Relaxed surfaces of PdBe5 (F-43m)

Miller indices refer to the conventional cell with roughly a = 6.0 Å. A slab's termination, or an adsorbate's site, needn't be the most stable one. Unless it was free, the lattice is the bulk crystal's, which may come from another functional.

A (111) slab (25 Be and 5 Pd atoms), relaxed in r2SCAN with the first 13 atoms held:
30
Lattice="4.2251 0 0 -2.1125 3.659 0 0 0 30.2356" pbc="T T F"
Pd 0 2.439 11.452
Be 1.055 0.609 12.746
Be 3.17 0.609 12.746
Be 2.113 2.441 12.746
Be 0 2.439 14.039
Be 0 0 14.469
Pd 2.113 1.22 14.902
Be 0 1.221 16.196
Be -1.055 3.048 16.196
Be 1.055 3.048 16.196
Be 2.113 1.22 17.489
Be 0 2.439 17.919
Pd 0 0 18.352
Be 2.113 1.22 7.409
Be 0 2.439 7.434
Pd 0 0 8.053
Be -1.054 1.831 9.281
Be 1.054 1.831 9.281
Be 0 3.656 9.281
Be 0 0 10.577
Be 2.113 1.22 11.015
Be 2.113 0 19.641
Be -1.056 1.83 19.641
Be 1.056 1.83 19.641
Be 0 0 20.91
Be 2.113 1.22 21.374
Pd 0 2.439 21.776
Be 1.019 0.588 23.009
Be 3.206 0.588 23.009
Be 2.113 2.483 23.009

A (311) slab (30 Be and 6 Pd atoms), relaxed in r2SCAN with the first 14 atoms held:
36
Lattice="4.2251 0 0 -2.1125 7.0065 0 0 0 24.4135" pbc="T T F"
Be 2.113 4.46 10.067
Pd 2.113 0.637 10.743
Be 1.055 2.866 10.969
Be 3.17 2.866 10.969
Be 2.113 6.369 10.967
Be 0 5.096 11.194
Be 0 1.276 11.869
Pd 2.113 4.459 12.545
Be 0 3.184 12.768
Be -1.055 6.688 12.771
Be 1.055 6.688 12.771
Be 2.113 1.911 12.995
Be 0 5.097 13.67
Pd 0 1.274 14.346
Pd 0 0.011 7.305
Be 0 5.511 7.331
Be 1.018 2.281 7.396
Be 3.206 2.282 7.396
Be 2.112 4.499 7.843
Be 2.113 0.63 8.121
Pd 0 3.812 8.973
Be 2.112 2.562 9.144
Be -1.056 6.047 9.147
Be 1.056 6.047 9.147
Be 0 1.306 9.419
Be 1.061 3.515 14.585
Be 3.165 3.514 14.585
Be 0 7.002 14.639
Be 2.113 5.748 14.762
Be 2.113 1.935 15.484
Pd 0 5.109 16.147
Be 0.001 2.597 16.335
Be 2.113 3.786 16.448
Be 1.034 0.407 16.462
Be 3.192 0.408 16.462
Be 2.113 5.744 17.124

A (100) slab (25 Be and 5 Pd atoms), relaxed in r2SCAN with the first 12 atoms held:
30
Lattice="4.2251 0 0 0 4.2251 0 0 0 28.4699" pbc="T T F"
Pd 2.113 2.113 11.621
Be 0 1.055 12.367
Be 0 3.17 12.367
Be 2.113 0 13.115
Be 1.058 2.113 13.863
Be 3.167 2.113 13.863
Pd 0 0 14.609
Be 2.113 1.058 15.355
Be 2.113 3.167 15.355
Be 0 2.113 16.103
Be 1.055 0 16.851
Be 3.17 0 16.851
Be 2.113 0 7.526
Be 1.056 2.113 7.876
Be 3.169 2.113 7.876
Pd 0 0 8.599
Be 2.113 1.061 9.397
Be 2.113 3.164 9.397
Be 0 2.113 10.084
Be 1.055 0 10.873
Be 3.17 0 10.873
Pd 2.113 2.113 17.575
Be 0 1.055 18.354
Be 0 3.17 18.354
Be 2.113 0 19.04
Be 1.058 2.113 19.854
Be 3.167 2.113 19.854
Pd 0 0 20.513
Be 2.113 0.982 21.236
Be 2.113 3.243 21.236

A (211) slab (45 Be and 9 Pd atoms), relaxed in r2SCAN with the first 22 atoms held:
54
Lattice="4.2251 0 0 0 10.3492 0 0 0 25.2586" pbc="T T F"
Be 0 0.862 10.801
Be 2.113 2.156 10.799
Pd 0 3.45 10.801
Be 0 7.332 10.801
Be 1.058 5.605 11.411
Be 3.167 5.605 11.411
Pd 2.113 0 12.02
Be 2.113 3.883 12.02
Be 2.113 7.762 12.02
Be 0 9.055 12.019
Be 1.055 2.156 12.631
Be 3.17 2.156 12.631
Be 0 0.433 13.24
Be 0 4.312 13.24
Be 2.113 5.605 13.238
Pd 0 6.899 13.24
Be 1.058 9.055 13.851
Be 3.167 9.055 13.851
Be 2.113 0.862 14.46
Be 0 2.156 14.458
Pd 2.113 3.45 14.46
Be 2.113 7.332 14.46
Be 0 1.894 7.148
Pd 2.113 3.432 7.335
Be 2.113 0.897 7.474
Be 1.099 5.62 7.809
Be 3.126 5.62 7.809
Be 0 3.893 8.24
Be 2.113 9.035 8.237
Pd 0 10.314 8.416
Be 0 7.801 8.616
Be 1.056 2.154 8.981
Be 3.169 2.154 8.981
Be 2.113 0.412 9.599
Be 2.113 4.349 9.627
Be 0 5.637 9.559
Pd 2.113 6.919 9.568
Be 1.053 9.034 10.181
Be 3.172 9.034 10.181
Be 1.053 5.585 15.069
Be 3.172 5.585 15.069
Be 0 7.758 15.631
Pd 0 0.034 15.699
Be 0 3.878 15.672
Be 2.113 9.05 15.69
Be 1.089 2.216 16.336
Be 3.137 2.216 16.336
Be 2.113 4.359 16.639
Be 2.113 0.457 16.793
Pd 2.113 6.84 16.877
Be 0 5.492 16.956
Be 1.027 8.971 17.448
Be 3.198 8.971 17.448
Be 0 7.287 17.933
